Relaxed surfaces of GaInW6Te6 (P-6)

Miller indices refer to the conventional cell with roughly a = 9.5 Å, c = 4.6 Å. A slab's termination, or an adsorbate's site, needn't be the most stable one. Unless it was free, the lattice is the bulk crystal's, which may come from another functional.

A (10-10) slab (2 Ga, 2 In, 12 Te and 12 W atoms), relaxed in r2SCAN with the first 10 atoms held:
28
Lattice="4.5567 0 0 0 9.5891 0 0 0 29.2498" pbc="T T F"
W 0 5.762 11.668
W 2.278 4.253 11.911
Te 2.278 6.912 13.039
Ga 0 0 13.25
Te 0 3.61 13.575
Te 2.278 1.155 15.674
In 2.278 4.795 16.018
Te 0 7.503 16.214
W 0 0.543 17.357
W 2.278 8.622 17.603
Te 2.278 6.013 7.412
Te 0 2.734 7.895
In 2.278 0.028 8.081
W 0 5.366 9.049
W 2.278 3.853 9.29
Te 0 8.096 10.022
W 2.278 6.316 10.241
W 0 3.291 10.708
Te 2.278 1.518 11.035
Te 0 3.287 18.208
W 2.278 1.511 18.549
W 0 8.085 19.038
Te 2.278 6.327 19.323
W 0 0.965 19.976
W 2.278 9.046 20.226
Ga 0 4.503 20.906
Te 2.278 2.121 21.362
Te 0 8.428 21.86

A (11-20) slab (3 Ga, 3 In, 18 Te and 18 W atoms), relaxed in r2SCAN with the first 24 atoms held:
42
Lattice="4.5567 0 0 0 16.6089 0 0 0 30.8731" pbc="T T F"
W 2.278 15.425 11.608
Te 0 3.093 11.826
W 0 0.245 12.151
Te 0 7.784 12.165
Te 0 14.036 12.728
Te 2.278 10.861 13.318
Te 2.278 0.556 13.914
W 2.278 8.059 13.927
Te 2.278 5.192 14.28
W 0 9.49 14.469
W 0 6.874 14.893
Ga 0 2.768 15.436
In 2.278 13.841 15.436
W 2.278 9.734 15.977
W 2.278 7.121 16.403
Te 0 11.398 16.62
W 0 8.549 16.946
Te 0 16.088 16.959
Te 0 5.732 17.522
Te 2.278 2.557 18.113
Te 2.278 8.86 18.709
W 2.278 16.363 18.722
Te 2.278 13.497 19.075
W 0 1.185 19.263
Te 0 16.092 7.404
Te 2.278 2.578 8.571
W 2.278 16.375 9.126
Te 2.278 13.498 9.446
W 0 1.198 9.664
W 0 15.193 10.084
In 2.278 5.284 10.87
Ga 0 11.731 10.925
W 2.278 1.434 11.176
W 0 15.183 19.701
In 2.278 5.289 19.954
Ga 0 11.807 20.257
W 2.278 1.425 20.781
W 2.278 15.42 21.214
Te 0 3.092 21.414
W 0 0.244 21.746
Te 0 14.023 22.331
Te 2.278 0.525 23.47

A (10-11) slab (3 Ga, 3 In, 18 Te and 18 W atoms), relaxed in r2SCAN with the first 18 atoms held:
42
Lattice="9.5891 0 0 4.7946 9.4724 0 0 0 27.1943" pbc="T T F"
W 10.131 2.035 11.292
Te 11.676 6.639 11.365
Te 7.472 1.047 11.835
W 9.046 5.638 11.914
Te 6.318 4.84 12.352
W 11.099 4.169 12.72
Te 8.434 8.208 13.103
W 8.622 3.345 13.173
In 4.795 7.907 13.268
Ga 4.795 1.957 13.934
W 10.556 6.517 14.03
Te 1.185 1.672 14.09
W 8.081 5.695 14.482
Te 3.273 4.993 14.867
W 10.131 4.227 15.287
Te 11.676 8.831 15.36
Te 7.472 3.239 15.83
W 9.046 7.83 15.909
Te 11.662 4.284 7.311
W 9.108 3.384 8.005
Te 6.463 2.584 8.164
W 1.413 2.023 8.75
In 4.747 5.159 9.127
Te 8.463 5.997 9.129
W 8.695 1.266 9.169
W 10.595 4.347 10.029
Te 5.882 8.956 9.984
Ga 8.901 8.93 10.115
W 8.052 3.519 10.478
Te 3.27 2.785 10.922
Te 6.315 7.064 16.279
W 11.126 6.347 16.726
In 9.898 0.81 17.204
Te 3.7 0.901 17.208
W 8.585 5.516 17.171
W 10.472 8.606 18.029
Te 10.73 3.884 18.073
Ga 4.945 5.009 18.063
W 8.173 7.844 18.446
Te 12.713 7.281 19.042
W 10.063 6.478 19.194
Te 7.479 5.568 19.857

A (12-30) slab (4 Ga, 4 In, 24 Te and 24 W atoms), relaxed in r2SCAN with the first 32 atoms held:
56
Lattice="4.5567 0 0 0 25.3705 0 0 0 30.379" pbc="T T F"
W 2.278 0.833 11.657
W 0 2.338 11.92
W 2.278 10.347 12.188
W 0 11.854 12.449
In 2.278 16.31 12.576
Te 0 25.051 13.019
Te 2.278 7.599 13.076
W 0 9.366 13.36
Te 2.278 2.976 13.593
Te 0 18.805 13.648
W 2.278 12.379 13.884
Te 0 14.134 14.201
Te 2.278 22.044 14.199
Ga 0 5.437 14.669
W 2.278 9.894 14.796
W 0 11.399 15.059
W 2.278 19.408 15.327
W 0 20.915 15.588
In 2.278 0 15.715
Te 0 8.741 16.158
Te 2.278 16.66 16.215
W 0 18.427 16.498
Te 2.278 12.037 16.731
Te 0 2.495 16.786
W 2.278 21.44 17.023
Te 2.278 5.735 17.338
Te 0 23.195 17.34
Ga 0 14.497 17.808
W 2.278 18.955 17.935
W 0 20.46 18.198
W 2.278 3.098 18.465
W 0 4.606 18.727
Te 0 0.747 7.399
Te 2.278 4.002 7.992
W 2.278 1.328 9.046
W 0 2.836 9.318
In 2.278 6.996 9.7
Te 2.278 23.925 9.885
W 0 0.333 10.196
Te 0 9.734 10.524
W 2.278 3.339 10.761
Te 2.278 13.005 11.104
Te 0 5.097 11.183
Ga 0 22.432 11.73
In 2.278 8.634 18.716
Te 2.278 0.323 19.211
Te 0 17.77 19.267
W 0 2.092 19.612
Te 2.278 21.078 19.853
W 2.278 5.089 20.194
Te 0 6.846 20.537
Ga 0 24.045 20.525
W 2.278 2.577 21.061
W 0 4.081 21.342
Te 0 1.378 22.365
Te 2.278 4.649 22.992

A (12-30) slab (6 Ga, 6 In, 36 Te and 36 W atoms), relaxed in r2SCAN with the first 32 atoms held:
84
Lattice="4.5567 0 0 0 25.3705 0 0 0 36.6566" pbc="T T F"
W 2.278 9.894 14.796
W 0 11.399 15.059
W 2.278 19.408 15.327
W 0 20.915 15.588
In 2.278 0 15.715
Te 0 8.741 16.158
Te 2.278 16.66 16.215
W 0 18.427 16.498
Te 2.278 12.037 16.731
Te 0 2.495 16.786
W 2.278 21.44 17.023
Te 2.278 5.735 17.338
Te 0 23.195 17.34
Ga 0 14.497 17.808
W 2.278 18.955 17.935
W 0 20.46 18.198
W 2.278 3.098 18.465
W 0 4.606 18.727
In 2.278 9.061 18.854
Te 0 17.802 19.296
Te 2.278 0.35 19.354
W 0 2.117 19.637
Te 0 11.556 19.925
Te 2.278 21.098 19.87
W 2.278 5.13 20.162
Te 0 6.886 20.479
Te 2.278 14.796 20.476
Ga 0 23.558 20.946
W 2.278 2.645 21.073
W 0 4.15 21.337
W 2.278 12.159 21.604
W 0 13.666 21.865
Te 0 0.713 7.34
Te 2.278 3.968 7.952
W 2.278 1.298 8.978
W 0 2.8 9.258
In 2.278 7.242 9.822
Te 2.278 23.889 9.829
W 0 0.299 10.135
Te 0 9.784 10.493
W 2.278 3.305 10.708
Te 0 5.065 11.11
Te 2.278 13.035 11.118
W 2.278 0.8 11.579
Ga 0 22.435 11.699
W 0 2.304 11.86
W 2.278 10.375 12.188
W 0 11.885 12.456
In 2.278 16.143 12.901
Te 0 25.051 13.011
Te 2.278 7.602 13.068
W 0 9.38 13.343
Te 2.278 2.904 13.578
Te 0 18.805 13.643
W 2.278 12.39 13.894
Te 2.278 22.045 14.21
Ga 0 5.158 14.28
Te 0 14.146 14.273
In 2.278 18.285 22.06
Te 0 1.495 22.432
Te 2.278 9.416 22.452
W 0 11.183 22.784
Te 2.278 4.769 23.019
Te 0 20.744 23.047
W 2.278 14.194 23.308
Ga 0 7.457 23.457
Te 0 15.971 23.567
Te 2.278 23.917 23.678
W 2.278 11.701 24.22
W 0 13.208 24.479
W 2.278 21.27 24.778
In 2.278 1.379 25.097
W 0 22.77 25.1
Te 2.278 18.486 25.496
Te 0 10.564 25.557
W 0 20.242 25.908
Te 2.278 13.847 26.146
Ga 0 16.496 26.555
W 2.278 23.224 26.558
Te 0 24.987 26.931
W 2.278 20.699 27.37
W 0 22.193 27.691
Te 0 19.495 28.642
Te 2.278 22.734 29.343

A (30-31) slab (5 Ga, 5 In, 30 Te and 30 W atoms), relaxed in r2SCAN with the first 40 atoms held:
70
Lattice="9.5891 0 0 4.7946 15.9947 0 0 0 29.7697" pbc="T T F"
Ga 4.795 10.246 11.934
W 10.131 12.888 11.973
W 5.761 2.144 12.106
Te 6.881 4.813 12.102
W 11.099 15.45 12.144
Te 10.774 10.077 12.212
Te 3.639 7.04 12.823
W 3.286 1.657 12.907
Te 7.472 12.303 12.937
W 8.622 14.962 12.948
W 4.252 4.22 13.078
In 9.589 6.861 13.117
Te 8.067 1.241 13.592
Te 1.523 3.747 13.855
W 5.336 0.788 14.339
Ga 4.795 14.14 14.3
W 6.305 3.35 14.509
W 5.761 6.039 14.472
Te 6.881 8.707 14.467
Te 10.774 13.971 14.578
Te 3.639 10.934 15.189
Te 2.677 0.203 15.302
W 3.828 2.862 15.313
W 3.286 5.552 15.273
W 4.252 8.114 15.444
In 9.589 10.756 15.483
Te 8.067 5.136 15.958
Te 11.113 7.642 16.221
Ga 9.589 2.04 16.666
W 5.336 4.682 16.705
W 5.761 9.933 16.838
Te 6.881 12.601 16.833
Te 5.979 1.871 16.944
W 6.305 7.244 16.875
W 3.286 9.446 17.639
Te 13.229 14.829 17.555
Te 2.677 4.097 17.668
W 3.828 6.756 17.679
W 4.252 12.008 17.81
In 9.589 14.65 17.849
Te 11.666 12.803 7.419
Te 8.443 15.206 8.15
W 9.119 12.38 8.481
In 4.73 14.447 8.551
Te 6.465 11.73 9.049
Te 6.892 0.91 9.746
W 10.597 14.227 9.717
W 11.026 11.586 9.816
Te 3.618 3.117 10.493
W 8.052 13.723 10.526
W 8.733 11.119 10.567
W 4.25 0.304 10.701
In 9.606 2.685 11
Te 12.875 13.343 11.296
Te 6.312 15.817 11.504
Te 8.075 9.065 18.296
Te 11.102 11.538 18.497
Ga 8.924 6.225 18.745
W 5.332 8.598 19.09
W 5.658 13.769 19.226
Te 5.97 5.766 19.315
W 6.324 11.169 19.264
Te 2.693 7.995 20.018
W 12.95 13.318 19.962
W 3.782 10.66 20.065
Te 7.908 13.129 20.769
Ga 9.858 10.672 21.112
W 5.252 12.505 21.308
Te 5.928 9.688 21.636
Te 12.266 12.084 22.35

A (12-31) slab (4 Ga, 4 In, 24 Te and 24 W atoms), relaxed in r2SCAN with the first 30 atoms held:
56
Lattice="10.6167 0 0 -0.4191 13.2223 0 0 0 28.9116" pbc="T T F"
Te 8.176 3.53 11.701
Te 6.937 7.269 12.022
W 7.334 10.131 12.193
W 9.187 12.152 12.303
Te 1.465 3.71 12.54
W 10.093 1.61 12.63
In 4.889 4.529 12.95
Te 5.287 1.008 12.996
Ga 1.537 9.471 13.381
Te 1.14 12.97 13.362
W 6.949 12.389 13.702
Te 4.932 10.311 13.787
W 7.857 1.848 14.027
W 9.707 3.87 14.138
Te 10.132 6.733 14.286
Te 8.893 10.472 14.607
W 9.709 0.111 14.778
W 0.945 2.133 14.887
Te 3.421 6.912 15.125
W 1.432 4.812 15.215
In 6.845 7.732 15.535
Te 7.243 4.21 15.581
Te 3.515 2.95 15.947
Ga 3.492 12.673 15.966
W 9.324 2.369 16.287
Te 7.307 0.291 16.372
W 9.813 5.05 16.612
W 1.046 7.073 16.722
Te 1.471 9.935 16.871
Te 0.651 0.452 17.192
Te 7.669 10.376 7.412
W 5.469 10.616 9.059
Te 6.237 0.297 9.158
W 7.194 9.018 9.75
Te 10.142 0.495 9.981
W 7.754 11.612 10.007
Te 2.957 10.788 10.261
In 3.055 0.688 10.463
Te 9.807 9.789 10.817
W 5.113 9.209 11.048
Ga 9.669 6.303 11.306
W 5.451 11.859 11.442
W 7.745 0.644 11.535
W 1.054 3.331 17.382
W 2.935 5.34 17.471
In 9.117 10.948 17.811
W 3.271 7.993 17.856
Te 9.2 7.393 18.122
Ga 5.498 3.492 18.349
Te 5.42 6.398 18.666
Te 9.28 3.486 18.927
W 0.638 5.586 18.909
W 1.194 8.188 19.158
Te 2.585 3.676 19.753
W 2.913 6.591 19.857
Te 0.719 6.834 21.503

A (0001) slab (3 Ga, 3 In, 18 Te and 18 W atoms), relaxed in r2SCAN with the first 14 atoms held:
42
Lattice="9.5891 0 0 -4.7946 8.3044 0 0 0 26.1316" pbc="T T F"
Te 6.318 0.521 11.927
W -0.543 1.43 11.927
Te 2.086 2.573 11.927
Te 5.979 5.211 11.927
Ga 0 5.536 11.927
W 3.828 7.119 11.927
W -3.285 8.06 11.927
W 8.081 0.246 14.205
W 0.967 1.183 14.205
In 4.795 2.768 14.205
Te -1.155 3.112 14.205
Te 2.677 5.748 14.205
W 5.336 6.875 14.205
Te -1.522 7.749 14.205
Te 6.421 0.511 7.237
Te 2.027 2.488 7.237
Te 5.936 5.306 7.237
W -0.522 1.317 7.421
W 3.915 7.194 7.421
W -3.393 8.098 7.421
Ga 0 5.536 7.912
In 4.795 2.768 9.199
W 8.05 0.257 9.652
W 0.992 1.204 9.652
Te -1.128 3.115 9.679
Te 2.661 5.77 9.679
W 5.341 6.843 9.652
Te -1.533 7.724 9.679
Te 6.339 0.569 16.465
W -0.539 1.466 16.482
Te 2.117 2.53 16.465
Te 5.927 5.206 16.465
W 3.795 7.104 16.482
W -3.255 8.039 16.482
Ga 0 5.536 17.199
In 4.795 2.768 18.582
W 8.191 0.228 18.712
W 0.896 1.097 18.712
W 5.296 6.98 18.712
Te -1.085 3.032 18.893
Te 2.711 5.849 18.893
Te -1.626 7.728 18.893

A (20-21) slab (4 Ga, 4 In, 24 Te and 24 W atoms), relaxed in r2SCAN with the first 26 atoms held:
56
Lattice="9.5891 0 0 4.7946 12.3295 0 0 0 29.273" pbc="T T F"
In 9.589 1.323 11.829
W 10.131 7.458 11.862
Te 6.318 10.455 11.956
W 11.099 9.939 12.521
Te 7.472 6.698 12.696
W 5.761 0.256 13
W 8.622 9.306 13.217
Te 6.881 2.875 13.508
W 8.081 11.954 13.694
Te 12.862 11.414 14.286
W 4.252 2.106 14.353
Ga 4.795 8.24 14.387
Te 3.639 4.923 14.644
Te 10.774 8.021 14.627
In 9.589 4.691 14.898
W 10.131 10.826 14.931
Te 1.523 1.493 15.025
W 6.305 0.978 15.591
Te 7.472 10.066 15.765
W 5.761 3.624 16.07
W 3.828 0.344 16.286
Te 6.881 6.243 16.577
W 3.286 2.992 16.763
Te 8.067 2.452 17.355
W 4.252 5.474 17.422
Ga 4.795 11.608 17.456
Te 11.665 8.306 7.367
W 9.106 7.698 8.312
Te 8.449 10.512 8.561
Te 6.46 6.962 8.712
In 4.779 9.691 8.812
W 10.998 6.625 9.45
W 10.599 9.226 9.912
W 8.691 6.046 10.087
Te 11.691 11.835 10.458
W 8.051 8.585 10.608
Te 3.28 8.036 11.274
W 9.051 11.051 11.266
Te 10.694 4.632 11.443
Te 3.619 1.529 11.585
Ga 4.141 4.792 11.587
Te 10.789 11.412 17.7
In 9.776 8.152 17.831
Te 3.706 8.319 17.843
W 5.33 1.876 18.02
Te 11.108 4.888 18.007
W 6.331 4.344 18.679
Te 2.675 1.095 18.818
W 5.693 6.889 19.188
W 3.784 3.703 19.369
W 3.389 6.319 19.821
Ga 9.771 3.518 20.366
Te 7.925 5.961 20.575
Te 5.927 2.425 20.724
W 5.27 5.237 20.969
Te 2.683 4.623 21.89

A (20-21) slab (6 Ga, 6 In, 36 Te and 36 W atoms), relaxed in r2SCAN with the first 26 atoms held:
84
Lattice="9.5891 0 0 4.7946 12.3295 0 0 0 35.4112" pbc="T T F"
In 9.589 4.691 14.898
W 10.131 10.826 14.931
Te 1.523 1.493 15.025
W 6.305 0.978 15.591
Te 7.472 10.066 15.765
W 5.761 3.624 16.07
W 3.828 0.344 16.286
Te 6.881 6.243 16.577
W 3.286 2.992 16.763
Te 8.067 2.452 17.355
W 4.252 5.474 17.422
Ga 4.795 11.608 17.456
Te 3.639 8.291 17.713
Te 10.774 11.389 17.696
W 5.336 1.864 18.001
In 9.589 8.059 17.967
Te 11.113 4.861 18.094
W 6.305 4.346 18.66
Te 2.677 1.105 18.834
W 5.761 6.992 19.139
W 3.828 3.712 19.355
Te 6.881 9.611 19.646
W 3.286 6.36 19.832
Te 8.067 5.82 20.424
Ga 9.589 2.646 20.525
W 4.252 8.842 20.491
Te 11.693 8.234 7.392
W 9.123 7.666 8.325
Te 8.49 10.494 8.562
Te 6.469 6.959 8.705
In 4.738 9.664 8.788
W 11 6.581 9.489
W 10.614 9.181 9.927
W 8.678 6.023 10.104
Te 11.716 11.801 10.465
W 8.059 8.568 10.595
Te 3.275 7.991 11.298
W 9.074 11.041 11.274
Te 10.64 4.585 11.479
Te 3.636 1.511 11.581
Ga 4.06 4.789 11.585
W 10.116 7.412 11.897
Te 6.312 10.461 11.936
In 9.577 1.152 12.04
W 11.105 9.916 12.529
Te 7.436 6.726 12.68
W 5.773 0.248 13.003
W 8.627 9.296 13.21
Te 6.881 2.868 13.505
W 8.084 11.951 13.694
Ga 5.205 8.468 13.979
W 4.25 2.091 14.34
Te 12.861 11.411 14.312
Te 3.628 4.915 14.66
Te 10.741 8.013 14.651
Te 13.251 11.667 20.71
Te 5.978 2.431 20.769
In 9.451 11.439 21.036
W 5.336 5.251 21.089
Te 11.097 8.258 21.107
W 6.3 7.721 21.727
Te 2.69 4.476 21.92
W 5.764 10.383 22.198
W 3.819 7.096 22.423
Te 2.138 0.628 22.701
W 12.872 9.769 22.871
Ga 9.852 6.601 23.281
Te 8.042 9.218 23.502
W 13.852 12.287 23.47
Te 8.549 2.792 23.844
Te 5.953 5.858 23.844
In 5.109 2.619 24.031
W 5.307 8.653 24.145
Te 11.102 11.684 24.054
W 6.308 11.138 24.804
Te 12.229 7.889 24.949
W 0.887 1.37 25.248
W 13.342 10.53 25.454
W 8.154 0.818 25.845
Ga 9.74 10.353 26.451
Te 3.089 0.443 26.689
Te 5.857 9.244 26.856
W 5.219 12.078 27.049
Te 12.207 11.503 27.943

A (11-21) slab (4 Ga, 4 In, 24 Te and 24 W atoms), relaxed in r2SCAN with the first 32 atoms held:
56
Lattice="10.6167 0 0 -2.3748 10.3477 0 0 0 30.8084" pbc="T T F"
W 3.527 6.722 11.648
W 5.378 4.853 11.941
W 5.377 8.653 12.26
W 7.231 6.783 12.552
Ga -0.419 3.917 12.926
Te 8.176 1.04 13.119
Te 2.977 4.629 13.53
W 7.718 9.296 13.539
Te 2.913 8.622 13.743
Te -0.816 7.31 13.782
Te 1.465 1.004 13.976
W 4.994 6.662 13.967
Te 6.937 4.58 14.364
In 4.889 1.695 14.578
W 5.483 9.177 14.951
W 7.334 7.308 15.244
W 9.707 0.761 15.563
W -1.43 9.238 15.855
Ga 1.537 6.372 16.229
Te -0.485 3.495 16.422
W 1.432 1.404 16.842
Te 4.932 7.084 16.833
Te 7.243 0.729 17.045
Te 1.14 9.765 17.085
Te 3.421 3.46 17.279
W 6.949 9.118 17.27
Te 8.893 7.036 17.667
In 6.845 4.151 17.881
W 9.813 1.285 18.254
W -1.327 9.764 18.547
W 1.046 3.216 18.866
W 2.9 1.346 19.158
Te 5.729 6.287 7.372
W 3.518 6.113 9.015
W 5.234 4.397 9.3
Te 3.879 8.905 9.824
Ga 7.567 1.374 10.103
Te 1.012 6.028 10.242
W 5.807 6.849 10.193
Te 7.85 4.871 10.522
W 3.142 4.279 10.605
Te 7.763 8.9 10.692
Te 4.854 2.132 11.003
In 0.667 9.028 11.253
Ga 3.217 9.654 19.443
Te 1.558 5.928 19.794
Te 6.901 9.512 20.112
W 3.277 3.797 20.2
Te 9.196 3.163 20.303
W 0.626 1.212 20.616
Te 5.409 2.033 20.574
In -1.373 6.674 20.919
Te 0.21 9.52 20.974
W 1.19 3.669 21.507
W 2.906 1.955 21.795
Te 0.701 1.777 23.439

A (11-21) slab (6 Ga, 6 In, 36 Te and 36 W atoms), relaxed in r2SCAN with the first 32 atoms held:
84
Lattice="10.6167 0 0 -2.3748 10.3477 0 0 0 37.4143" pbc="T T F"
W 5.483 9.177 14.951
W 7.334 7.308 15.244
W 9.707 0.761 15.563
W -1.43 9.238 15.855
Ga 1.537 6.372 16.229
Te -0.485 3.495 16.422
W 1.432 1.404 16.842
Te 4.932 7.084 16.833
Te 7.243 0.729 17.045
Te 1.14 9.765 17.085
Te 3.421 3.46 17.279
W 6.949 9.118 17.27
Te 8.893 7.036 17.667
In 6.845 4.151 17.881
W 9.813 1.285 18.254
W -1.327 9.764 18.547
W 1.046 3.216 18.866
W 2.9 1.346 19.158
Ga 3.492 8.828 19.532
Te 1.471 5.95 19.725
W 3.388 3.859 20.145
Te 6.888 9.54 20.135
Te 9.199 3.185 20.348
Te 5.47 1.873 20.388
W 0.663 1.225 20.573
Te 5.377 5.915 20.582
Te 0.232 9.491 20.97
In 8.801 6.606 21.184
W 1.152 3.74 21.557
W 3.003 1.871 21.85
W 3.002 5.671 22.169
W 4.856 3.801 22.461
Te 5.67 6.219 7.384
W 3.471 6.074 9.038
W 5.172 4.353 9.336
Te 3.837 8.874 9.817
Ga 7.609 1.222 10.153
W 5.761 6.808 10.197
Te 0.963 6.053 10.27
Te 7.797 4.836 10.518
W 3.091 4.26 10.663
Te 7.726 8.882 10.668
Te 4.806 2.096 11.013
In 0.642 9.112 11.319
W 3.475 6.719 11.654
W 5.352 4.806 11.981
W 5.36 8.637 12.253
Ga -0.488 4.479 12.516
W 7.207 6.776 12.544
Te 8.162 1.034 13.148
W 7.71 9.294 13.533
Te 2.948 4.675 13.569
Te -0.815 7.309 13.785
Te 2.895 8.626 13.765
Te 1.466 0.972 13.972
W 4.983 6.659 13.963
In 4.905 1.781 14.345
Te 6.925 4.585 14.39
Te 3.396 8.409 23.017
Te 0.627 1.657 23.438
Ga 7.686 0.595 23.479
W 5.339 6.321 23.456
Te 7.434 4.352 23.667
Te 0.534 5.645 23.653
W 2.625 3.676 23.877
Te 7.329 8.347 23.865
Te 4.59 1.591 24.255
In 0.224 8.916 24.546
W 3.116 6.193 24.869
W 4.972 4.339 25.159
W 4.952 8.174 25.453
W 6.841 6.273 25.765
Ga 9.489 4.209 26.008
Te 7.862 0.531 26.472
Te 2.586 4.077 26.74
W 7.204 8.724 26.785
Te 2.505 8.102 26.902
W 4.559 6.153 27.222
Te -1.28 6.953 27.166
In 4.702 1.462 27.506
Te 6.525 4.103 27.581
W 5.113 8.597 28.1
W 6.838 6.886 28.392
Te 4.632 6.711 30.037

A (21-31) slab (4 Ga, 4 In, 24 Te and 24 W atoms), relaxed in r2SCAN with the first 28 atoms held:
56
Lattice="10.6167 0 0 0.4191 13.2223 0 0 0 26.6617" pbc="T T F"
W 5.24 8.891 11.356
Te 7.704 10.373 11.383
Te 6.771 6.438 11.537
Te 2.865 7.295 11.536
Ga 6.705 2.928 11.82
W 3.248 0.656 12.02
W 2.898 10.143 12.049
W 5.134 11.559 11.987
W 1.43 12.46 12.084
In 10.058 7.869 12.25
Te 9.966 4.338 12.54
Te 3.31 3.502 12.555
Te 9.058 0.445 12.659
W 0.908 1.906 12.716
W 3.284 12.094 13.94
Te 5.329 0.354 13.968
Te 4.815 9.64 14.122
Te 0.909 10.498 14.121
Ga 4.75 6.131 14.404
W 0.524 0.123 14.634
W 2.759 1.539 14.571
W 1.292 3.858 14.604
W 9.672 2.44 14.669
In 8.102 11.072 14.835
Te 1.354 6.705 15.14
Te 8.01 7.54 15.125
Te 7.102 3.648 15.244
W 9.569 5.109 15.301
Te 7.642 10.067 7.346
Te 3.702 11.119 7.418
Te 2.942 7.124 7.515
W 5.244 8.663 7.688
Ga 8.545 12.229 9.158
W 6.979 8.329 9.403
W 5.649 10.675 9.411
W 4.918 7.012 9.498
W 3.357 9.217 9.478
In 1.668 5.004 9.678
Te 5.254 0.294 9.945
Te 1.333 1.12 9.975
Te 0.83 10.443 10.095
W 3.29 11.905 10.11
Ga 2.505 9.246 16.402
W 0.903 2.104 16.546
Te 3.374 3.58 16.544
Te 9.162 0.479 16.712
Te 2.868 12.872 16.682
W 9.159 3.325 17.237
W 0.839 4.788 17.176
W 9.889 6.989 17.168
W 7.828 5.662 17.263
In 6.01 1.584 17.557
W 9.579 5.342 18.968
Te 1.253 6.886 19.107
Te 0.497 2.883 19.231
Te 7.184 3.939 19.326
